Relaxed point defects in Mg3Zn7Li10N10 (Pmn21)

Each is one defect in a periodic cell, named by the atoms that it adds and removes. Nearby atoms may have rearranged, and its site needn't be the most stable one. Unless it was free, the lattice is the bulk crystal's, which may come from another functional.

One N vacancy (Li80Mg24N79Zn56, charge +1), relaxed in HSE06:
239
Lattice="-6.9095 0 4.8962 6.9095 0 4.8962 0 34.7042 0" pbc="T T T"
N 0.001 4.475 0.02
N 0.001 11.313 0.026
N 0.001 14.765 0.024
N 0.001 18.209 0.022
N 0.001 21.649 0.022
N 0.001 25.086 0.023
N 0 28.536 0.018
Mg 0 33.944 1.022
Mg -1.737 4.374 1.246
Mg 1.737 4.373 1.246
Zn -1.744 11.36 1.243
Zn 1.743 11.362 1.243
Li -0.001 13.072 1.244
Zn -1.727 14.795 1.243
Zn 1.725 14.795 1.243
Li -0.001 16.512 1.239
Zn -1.727 18.228 1.242
Zn 1.726 18.228 1.242
Li -0.001 19.943 1.239
Zn -1.727 21.657 1.242
Zn 1.727 21.657 1.242
Li -0.001 23.372 1.24
Zn -1.728 25.085 1.242
Zn 1.727 25.085 1.242
Li -0.001 26.801 1.246
Zn -1.728 28.507 1.237
Zn 1.727 28.507 1.237
Li -0.001 2.487 1.268
Li 0.002 6.144 1.269
Zn -1.805 7.9 1.308
Zn 1.811 7.9 1.315
Li 0.001 9.69 1.296
Li -0.001 30.151 1.283
N -1.727 33.783 2.255
N 1.728 33.783 2.255
N -1.724 2.667 2.458
N 1.725 2.666 2.458
N -1.724 6.175 2.453
N 1.724 6.172 2.454
N -1.725 9.605 2.468
N 1.725 9.608 2.47
N -1.725 13.046 2.471
N 1.726 13.047 2.471
N -1.726 16.49 2.471
N 1.727 16.491 2.471
N -1.726 19.93 2.471
N 1.728 19.93 2.471
N -1.726 23.369 2.471
N 1.728 23.369 2.471
N -1.726 26.8 2.473
N 1.727 26.8 2.473
N -1.727 30.259 2.478
N 1.727 30.259 2.477
Li -3.454 33.548 3.431
Li 0.001 33.54 3.428
Li 3.456 33.548 3.431
Mg -1.724 0.724 3.499
Mg 1.724 0.724 3.5
Mg -3.447 2.756 3.679
Mg 0.001 2.76 3.682
Mg 3.448 2.756 3.679
Li -5.162 4.507 3.713
Li -1.72 4.513 3.709
Li 1.718 4.513 3.71
Li 5.16 4.505 3.711
Zn -3.446 6.163 3.693
Zn -0.001 6.181 3.692
Zn 3.446 6.163 3.694
Li -5.114 7.894 3.669
Li -1.722 7.898 3.726
Li 1.719 7.898 3.732
Li 5.112 7.894 3.665
Zn -3.45 9.639 3.703
Zn -0.001 9.624 3.706
Zn 3.448 9.639 3.704
Li -5.163 11.368 3.698
Li -1.722 11.358 3.692
Li 1.72 11.359 3.693
Li 5.161 11.368 3.696
Zn -3.447 13.082 3.694
Zn -0.001 13.08 3.691
Zn 3.446 13.083 3.694
Li -5.181 14.795 3.691
Li -1.725 14.8 3.69
Li 1.724 14.8 3.69
Li 5.18 14.795 3.691
Zn -3.455 16.513 3.692
Zn 0 16.516 3.688
Zn 3.454 16.514 3.692
Li -5.183 18.227 3.689
Li -1.728 18.229 3.689
Li 1.727 18.229 3.689
Li 5.182 18.227 3.689
Zn -3.456 19.942 3.692
Zn 0 19.942 3.689
Zn 3.455 19.942 3.692
Li -5.183 21.657 3.689
Li -1.728 21.657 3.689
Li 1.727 21.657 3.689
Li 5.182 21.657 3.689
Zn -3.455 23.372 3.69
Zn 0 23.371 3.689
Zn 3.454 23.372 3.69
Li -5.183 25.085 3.688
Li -1.728 25.085 3.688
Li 1.727 25.085 3.688
Li 5.182 25.085 3.688
Zn -3.455 26.8 3.698
Zn -0.001 26.8 3.698
Zn 3.454 26.8 3.698
Li -5.183 28.494 3.679
Li -1.728 28.494 3.679
Li 1.727 28.494 3.679
Li 5.182 28.494 3.679
Mg -3.455 30.298 3.706
Mg 0 30.298 3.707
Mg 3.455 30.298 3.706
Li -1.729 32.149 3.682
Li 1.729 32.149 3.682
Li -5.181 32.151 3.682
Li 5.181 32.151 3.682
N -3.453 0.929 4.725
N 0 0.931 4.728
N 3.453 0.93 4.726
N -3.445 4.453 4.919
N 0.001 4.459 4.914
N 3.445 4.454 4.919
N -3.458 7.9 4.924
N 0 7.902 4.922
N 3.458 7.9 4.928
N -3.443 11.331 4.925
N 0.001 11.329 4.921
N 3.444 11.33 4.925
N -3.453 14.771 4.922
N 0.001 14.772 4.919
N 3.454 14.771 4.922
N -3.454 18.21 4.92
N 0.001 18.211 4.919
N 3.456 18.211 4.92
N -3.454 21.65 4.919
N 0.001 21.65 4.918
N 3.455 21.65 4.919
N -3.454 25.086 4.92
N 0.001 25.086 4.919
N 3.455 25.086 4.92
N -3.455 28.535 4.915
N 0 28.535 4.915
N 3.455 28.535 4.915
N -3.455 32.044 4.89
N 0 32.044 4.89
N 3.455 32.044 4.89
Li -5.179 1.095 5.92
Li -1.729 1.089 5.921
Li 1.731 1.089 5.921
Li 5.18 1.095 5.92
Mg -3.455 33.941 5.919
Mg 0 33.942 5.918
Mg 3.456 33.941 5.919
Mg -1.715 4.366 6.145
Mg 1.716 4.368 6.146
Li -3.432 6.168 6.121
Li -0.001 6.194 6.102
Li 3.433 6.172 6.121
Li -0.001 9.627 6.123
Li 3.43 9.65 6.141
Li -3.429 9.654 6.14
Zn -1.714 11.371 6.142
Zn 1.714 11.37 6.143
Li -3.451 13.083 6.141
Li 0 13.091 6.137
Li 3.45 13.082 6.141
Zn -1.728 14.801 6.139
Zn 1.727 14.801 6.139
Li -3.457 16.513 6.138
Li -0.001 16.515 6.135
Li 3.456 16.513 6.138
Zn -1.728 18.228 6.138
Zn 1.727 18.228 6.138
Li -3.456 19.943 6.138
Li -0.001 19.943 6.135
Li 3.455 19.943 6.138
Zn -1.727 21.657 6.138
Zn 1.727 21.657 6.138
Li -3.455 23.372 6.137
Li -0.001 23.372 6.136
Li 3.454 23.372 6.137
Zn -1.727 25.085 6.139
Zn 1.726 25.085 6.139
Li -3.455 26.801 6.142
Li -0.001 26.801 6.142
Li 3.454 26.801 6.142
Zn -1.728 28.507 6.134
Zn 1.726 28.507 6.134
Mg -5.182 31.916 6.107
Mg -1.727 31.916 6.107
Mg 1.728 31.916 6.107
Mg 5.183 31.916 6.107
Li -3.452 2.494 6.154
Li 0 2.479 6.16
Li 3.451 2.495 6.154
Zn -1.717 7.9 6.158
Zn 1.716 7.9 6.161
Li -3.455 30.152 6.178
Li -0.001 30.152 6.179
Li 3.454 30.152 6.178
N -1.727 33.785 7.151
N 1.728 33.785 7.151
N -1.727 2.666 7.362
N 1.727 2.666 7.361
N -1.722 6.168 7.366
N 1.722 6.171 7.369
N -1.719 9.609 7.383
N 1.72 9.607 7.386
N 1.727 13.05 7.373
N -1.726 13.05 7.373
N -1.726 16.492 7.368
N 1.728 16.491 7.368
N -1.726 19.93 7.367
N 1.728 19.93 7.367
N -1.726 23.368 7.367
N 1.727 23.369 7.367
N -1.726 26.8 7.369
N 1.727 26.8 7.369
N -1.727 30.259 7.374
N 1.727 30.259 7.374
Li 0.001 33.544 8.324
Mg -1.726 0.728 8.397
Mg 1.726 0.728 8.397
Zn -0.002 6.119 8.538
Mg 0.001 2.765 8.578
Zn -0.001 9.686 8.55
Zn -0.001 13.079 8.584
Zn 0 16.512 8.585
Zn 0 19.941 8.585
Zn 0 23.371 8.585
Zn -0.001 26.8 8.594
Mg 0 30.299 8.603
N 0 0.936 9.626
N 0 32.046 9.786

One N vacancy (Li80Mg24N79Zn56, atomic moments summing to 0.5 μB), relaxed in HSE06:
239
Lattice="-6.9095 0 4.8962 6.9095 0 4.8962 0 34.7042 0" pbc="T T T"
N 0.002 4.442 0.034
N 0.001 11.324 0.018
N 0.001 14.779 0.022
N 0 18.223 0.022
N 0.001 21.661 0.024
N 0.001 25.094 0.026
N 0 28.539 0.019
N 0 32.039 0.004
Mg -0.001 33.956 1.038
Li 0 2.514 1.249
Zn -1.738 11.339 1.238
Zn 1.739 11.34 1.24
Li 0 13.058 1.24
Zn -1.726 14.781 1.242
Zn 1.725 14.781 1.242
Li -0.001 16.502 1.239
Zn -1.727 18.219 1.243
Zn 1.726 18.219 1.243
Li -0.001 19.938 1.24
Zn -1.727 21.656 1.245
Zn 1.726 21.656 1.245
Li -0.001 23.373 1.242
Zn -1.728 25.089 1.245
Zn 1.726 25.089 1.245
Li -0.001 26.807 1.247
Zn -1.728 28.515 1.24
Zn 1.727 28.515 1.24
Mg -1.734 4.386 1.261
Mg 1.738 4.385 1.262
Li 0.003 6.15 1.276
Li 0.003 9.658 1.268
Li 0 30.16 1.281
N -1.727 33.768 2.268
N 1.727 33.767 2.268
N -1.726 2.647 2.451
N 1.727 2.646 2.451
N -1.726 6.157 2.466
N 1.73 6.151 2.473
N -1.724 9.6 2.455
N 1.728 9.604 2.459
N -1.725 13.058 2.468
N 1.726 13.059 2.468
N -1.726 16.504 2.47
N 1.727 16.504 2.47
N -1.727 19.943 2.472
N 1.728 19.942 2.472
N -1.727 23.379 2.474
N 1.728 23.379 2.474
N -1.727 26.806 2.474
N 1.727 26.805 2.474
N -1.726 30.256 2.478
N 1.728 30.255 2.478
Mg -1.725 0.736 3.488
Mg 1.724 0.735 3.488
Li -3.454 33.568 3.455
Li 0 33.562 3.452
Li 3.455 33.569 3.455
Li 5.098 7.891 3.646
Mg -3.451 2.761 3.672
Mg 0.001 2.764 3.671
Mg 3.452 2.76 3.672
Li -5.168 4.529 3.739
Li -1.722 4.521 3.731
Li 1.723 4.517 3.734
Li 5.168 4.525 3.736
Zn -3.441 6.172 3.7
Zn 0.002 6.174 3.703
Zn 3.441 6.167 3.702
Li -5.107 7.892 3.655
Li -1.708 7.891 3.69
Li 1.712 7.889 3.693
Zn -3.439 9.623 3.697
Zn 0.002 9.618 3.687
Zn 3.439 9.626 3.698
Li -5.158 11.35 3.696
Li -1.721 11.345 3.688
Li 1.722 11.347 3.69
Li 5.156 11.353 3.694
Zn -3.447 13.068 3.693
Zn -0.001 13.066 3.689
Zn 3.446 13.07 3.693
Li -5.182 14.781 3.69
Li -1.724 14.788 3.689
Li 1.723 14.789 3.689
Li 5.181 14.781 3.69
Zn -3.456 16.502 3.692
Zn -0.001 16.505 3.69
Zn 3.454 16.502 3.692
Li -5.184 18.219 3.689
Li -1.728 18.221 3.688
Li 1.727 18.221 3.688
Li 5.182 18.219 3.688
Zn -3.456 19.936 3.693
Zn 0 19.936 3.69
Zn 3.455 19.936 3.693
Li -5.183 21.656 3.691
Li -1.728 21.656 3.691
Li 1.727 21.656 3.691
Li 5.182 21.656 3.691
Zn -3.455 23.373 3.694
Zn -0.001 23.372 3.692
Zn 3.454 23.373 3.694
Li -5.183 25.089 3.691
Li -1.728 25.089 3.691
Li 1.726 25.089 3.691
Li 5.182 25.089 3.691
Zn -3.456 26.806 3.699
Zn -0.001 26.806 3.7
Zn 3.454 26.806 3.699
Li -5.183 28.502 3.68
Li -1.728 28.502 3.68
Li 1.727 28.502 3.68
Li 5.182 28.502 3.68
Mg -3.454 30.306 3.706
Mg 0.001 30.305 3.707
Mg 3.456 30.306 3.706
Li -5.181 32.164 3.689
Li -1.729 32.162 3.689
Li 1.729 32.162 3.689
Li 5.181 32.164 3.689
N -3.453 0.909 4.715
N 0 0.914 4.717
N 3.454 0.908 4.714
N -3.445 4.426 4.935
N 0.001 4.429 4.93
N 3.448 4.423 4.938
N -3.425 7.894 4.914
N 0.002 7.894 4.912
N 3.429 7.893 4.919
N -3.445 11.338 4.918
N 0.001 11.339 4.913
N 3.446 11.339 4.921
N -3.453 14.786 4.92
N 0 14.786 4.919
N 3.454 14.786 4.92
N -3.454 18.224 4.92
N 0.001 18.225 4.919
N 3.455 18.224 4.92
N -3.454 21.661 4.922
N 0.001 21.661 4.92
N 3.455 21.661 4.922
N -3.454 25.095 4.923
N 0 25.095 4.922
N 3.455 25.095 4.923
N -3.455 28.539 4.915
N 0 28.538 4.915
N 3.455 28.539 4.915
N -3.455 32.037 4.9
N 0 32.037 4.9
N 3.455 32.037 4.9
Li -5.179 1.115 5.906
Li -1.731 1.108 5.906
Li 1.732 1.109 5.906
Li 5.18 1.115 5.906
Mg -3.456 33.952 5.935
Mg 0 33.953 5.933
Mg 3.456 33.951 5.935
Li -3.452 2.518 6.138
Li 0 2.503 6.141
Li 3.452 2.52 6.137
Li -3.437 6.177 6.13
Li -0.001 6.194 6.129
Li 3.435 6.177 6.132
Zn -5.142 7.881 6.139
Zn -1.714 7.895 6.132
Zn 1.713 7.895 6.136
Zn 5.139 7.883 6.135
Li -3.443 9.626 6.133
Li -0.001 9.614 6.107
Li 3.442 9.627 6.134
Zn -1.719 11.349 6.137
Zn 1.717 11.35 6.138
Li -3.453 13.066 6.14
Li -0.001 13.073 6.132
Li 3.453 13.065 6.141
Zn -1.729 14.786 6.139
Zn 1.727 14.785 6.139
Li -3.457 16.503 6.138
Li -0.001 16.504 6.135
Li 3.456 16.503 6.138
Zn -1.728 18.219 6.139
Zn 1.727 18.218 6.139
Li -3.456 19.938 6.139
Li -0.001 19.938 6.136
Li 3.454 19.938 6.139
Zn -1.727 21.656 6.141
Zn 1.726 21.655 6.141
Li -3.455 23.373 6.139
Li -0.001 23.373 6.138
Li 3.454 23.373 6.139
Zn -1.728 25.089 6.141
Zn 1.726 25.088 6.141
Li -3.456 26.808 6.143
Li -0.001 26.807 6.144
Li 3.453 26.807 6.143
Zn -1.728 28.515 6.136
Zn 1.726 28.515 6.136
Mg -5.182 31.922 6.116
Mg -1.727 31.922 6.116
Mg 1.728 31.922 6.116
Mg 5.183 31.922 6.116
Mg -1.717 4.377 6.161
Mg 1.717 4.377 6.163
Li -3.455 30.161 6.176
Li 0 30.16 6.177
Li 3.455 30.161 6.176
N -1.727 33.77 7.163
N 1.728 33.769 7.163
N -1.727 2.646 7.353
N 1.728 2.646 7.353
N -1.719 6.155 7.372
N 1.717 6.156 7.377
N -1.721 9.609 7.374
N 1.719 9.607 7.378
N -1.727 13.059 7.369
N 1.728 13.059 7.369
N -1.727 16.504 7.368
N 1.728 16.504 7.367
N -1.727 19.943 7.368
N 1.728 19.942 7.368
N -1.727 23.379 7.37
N 1.728 23.379 7.37
N -1.727 26.806 7.371
N 1.727 26.805 7.371
N -1.726 30.255 7.374
N 1.728 30.255 7.374
Li 0.001 33.563 8.347
Mg -1.724 0.738 8.386
Mg 1.724 0.739 8.386
Zn -0.005 9.676 8.542
Mg 0.002 2.769 8.567
Zn -0.004 6.157 8.587
Zn 0 13.061 8.582
Zn 0 16.499 8.586
Zn 0 19.936 8.586
Zn -0.001 23.372 8.589
Zn -0.001 26.806 8.596
Mg 0.001 30.306 8.603
N 0 0.918 9.616

One N vacancy (Li80Mg24N79Zn56, charge -1), relaxed in HSE06:
239
Lattice="-6.9095 0 4.8962 6.9095 0 4.8962 0 34.7042 0" pbc="T T T"
N 0.001 4.406 0.049
N 0.001 11.323 0.005
N 0 14.782 0.012
N 0 18.229 0.018
N 0.001 21.67 0.024
N 0.001 25.107 0.029
N 0 28.554 0.025
N 0 32.047 0.007
Mg 0 33.957 1.047
Li 0 2.526 1.242
Li 0.001 13.055 1.235
Zn -1.726 14.776 1.234
Zn 1.725 14.777 1.234
Li 0 16.498 1.236
Zn -1.727 18.217 1.24
Zn 1.725 18.217 1.24
Li -0.001 19.936 1.24
Zn -1.727 21.657 1.245
Zn 1.726 21.657 1.245
Li -0.001 23.375 1.244
Zn -1.728 25.091 1.248
Zn 1.727 25.091 1.248
Zn -1.728 28.521 1.246
Zn 1.727 28.521 1.246
Mg -1.736 4.381 1.272
Mg 1.738 4.379 1.273
Li 0.002 6.123 1.303
Li 0.002 9.652 1.252
Li -0.001 26.812 1.251
Li 0 30.168 1.288
N -1.728 33.768 2.272
N 1.728 33.77 2.272
N -1.722 9.578 2.437
N 1.724 9.58 2.441
N -1.728 2.634 2.455
N 1.729 2.633 2.455
N -1.726 6.134 2.481
N 1.729 6.129 2.486
N -1.726 13.056 2.457
N 1.726 13.057 2.457
N -1.727 16.508 2.464
N 1.727 16.509 2.464
N 1.728 19.95 2.47
N -1.727 19.95 2.47
N -1.727 23.39 2.475
N 1.728 23.389 2.475
N -1.726 26.819 2.479
N 1.727 26.819 2.478
N -1.725 30.269 2.486
N 1.728 30.269 2.486
Mg -1.727 0.735 3.487
Mg 1.727 0.736 3.488
Li -3.454 33.579 3.466
Li 0 33.576 3.464
Li 3.456 33.58 3.466
Li -5.109 7.886 3.64
Li 5.099 7.885 3.631
Mg -3.457 2.761 3.669
Mg 0.001 2.76 3.667
Mg 3.457 2.759 3.67
Li -1.725 4.518 3.747
Zn -3.447 6.169 3.704
Zn 0.003 6.164 3.728
Zn 3.447 6.163 3.705
Li -1.708 7.881 3.678
Li 1.713 7.878 3.678
Zn -3.438 9.612 3.687
Zn 0.002 9.613 3.673
Zn 3.437 9.616 3.687
Li -5.151 11.348 3.687
Li -1.719 11.34 3.68
Li 1.72 11.343 3.681
Li 5.15 11.351 3.686
Zn -3.445 13.065 3.683
Zn -0.001 13.061 3.68
Zn 3.444 13.066 3.683
Li -5.182 14.776 3.686
Li -1.724 14.785 3.686
Li 1.723 14.785 3.685
Li 5.182 14.777 3.686
Zn -3.456 16.499 3.687
Zn -0.001 16.503 3.685
Zn 3.455 16.499 3.687
Li -5.184 18.216 3.688
Li -1.729 18.218 3.688
Li 1.727 18.218 3.688
Li 5.183 18.216 3.687
Zn -3.456 19.936 3.692
Zn 0 19.936 3.689
Zn 3.455 19.936 3.692
Li -5.183 21.656 3.692
Li -1.728 21.656 3.692
Li 1.727 21.656 3.692
Li 5.182 21.656 3.692
Zn -3.455 23.376 3.696
Zn 0 23.374 3.694
Zn 3.454 23.376 3.696
Li -5.183 25.093 3.694
Li -1.728 25.093 3.695
Li 1.727 25.093 3.694
Li 5.182 25.093 3.695
Zn -3.456 26.812 3.704
Zn -0.001 26.812 3.705
Zn 3.454 26.812 3.704
Li -5.183 28.509 3.687
Li -1.727 28.509 3.686
Li 1.726 28.509 3.687
Li 5.182 28.509 3.687
Mg -3.454 30.313 3.713
Mg 0.001 30.313 3.713
Mg 3.456 30.313 3.713
Li -5.181 32.171 3.69
Li -1.728 32.171 3.69
Li 1.728 32.172 3.689
Li 5.181 32.171 3.69
Li -5.184 4.54 3.754
Li 1.725 4.515 3.75
Li 5.183 4.535 3.75
N -3.454 0.905 4.715
N 0 0.906 4.715
N 3.456 0.904 4.715
N -3.448 4.406 4.944
N 0.001 4.403 4.943
N 3.45 4.402 4.947
N -3.434 7.876 4.912
N 0.002 7.879 4.911
N 3.438 7.874 4.916
N -3.446 11.328 4.905
N 0 11.332 4.899
N 3.446 11.33 4.907
N -3.454 14.789 4.911
N 0 14.789 4.91
N 3.454 14.789 4.911
N -3.455 18.23 4.916
N 0 18.231 4.915
N 3.455 18.229 4.916
N -3.454 21.67 4.922
N 0.001 21.67 4.92
N 3.455 21.671 4.922
N -3.454 25.108 4.926
N 0 25.107 4.925
N 3.455 25.108 4.926
N -3.454 28.553 4.921
N 0 28.553 4.922
N 3.455 28.553 4.921
N -3.454 32.045 4.905
N 0 32.045 4.904
N 3.455 32.045 4.905
Li -5.18 1.123 5.905
Li -1.729 1.114 5.905
Li 1.731 1.115 5.905
Li 5.181 1.122 5.906
Mg -3.457 33.953 5.943
Mg 0.001 33.955 5.942
Mg 3.456 33.953 5.943
Li -3.449 2.525 6.134
Li -0.001 2.511 6.134
Li 3.45 2.527 6.133
Li -3.44 6.172 6.137
Li 3.436 6.171 6.139
Zn -5.158 7.857 6.12
Zn -1.718 7.888 6.121
Zn 1.718 7.89 6.124
Zn 5.151 7.858 6.12
Li -3.456 9.609 6.124
Li -0.001 9.606 6.087
Li 3.454 9.61 6.125
Zn -5.173 11.332 6.125
Zn -1.722 11.34 6.124
Zn 1.719 11.341 6.125
Zn 5.174 11.333 6.123
Li -3.453 13.06 6.134
Li -0.001 13.066 6.126
Li 3.454 13.06 6.134
Zn -1.729 14.78 6.131
Zn 1.727 14.78 6.131
Li -3.457 16.499 6.135
Li -0.001 16.5 6.133
Li 3.456 16.498 6.135
Zn -1.728 18.217 6.136
Zn 1.726 18.217 6.136
Li -3.455 19.936 6.139
Li 0 19.935 6.136
Li 3.455 19.936 6.139
Zn -1.727 21.657 6.141
Zn 1.726 21.657 6.141
Li -3.455 23.375 6.141
Li -0.001 23.375 6.141
Li 3.454 23.375 6.141
Zn -1.728 25.091 6.144
Zn 1.726 25.091 6.144
Li -3.455 26.813 6.148
Li -0.001 26.812 6.148
Li 3.454 26.813 6.148
Zn -1.728 28.521 6.142
Zn 1.727 28.521 6.142
Mg -5.183 31.927 6.118
Mg -1.727 31.927 6.118
Mg 1.728 31.927 6.118
Mg 5.183 31.926 6.118
Mg -1.718 4.374 6.172
Mg 1.718 4.374 6.174
Li 0 6.189 6.165
Li -3.455 30.169 6.183
Li 0 30.169 6.183
Li 3.455 30.169 6.183
N -1.727 33.771 7.167
N 1.728 33.771 7.168
N -1.725 2.631 7.353
N 1.726 2.631 7.352
N -1.715 6.134 7.375
N 1.713 6.135 7.379
N -1.722 9.595 7.362
N 1.72 9.594 7.366
N -1.729 13.058 7.356
N 1.729 13.058 7.357
N -1.727 16.508 7.36
N 1.727 16.508 7.36
N -1.727 19.95 7.366
N 1.728 19.95 7.366
N -1.727 23.39 7.371
N 1.728 23.389 7.372
N -1.726 26.819 7.375
N 1.727 26.819 7.375
N -1.726 30.269 7.382
N 1.728 30.269 7.383
Mg -1.724 0.735 8.387
Mg 1.724 0.737 8.386
Li 0 33.575 8.359
Zn -0.005 9.694 8.513
Mg 0.003 2.764 8.563
Zn -0.005 6.192 8.648
Zn 0 13.056 8.571
Zn -0.001 16.497 8.581
Zn 0 19.936 8.585
Zn 0 23.374 8.59
Zn -0.001 26.812 8.601
Mg 0.001 30.313 8.609
N 0 0.911 9.616
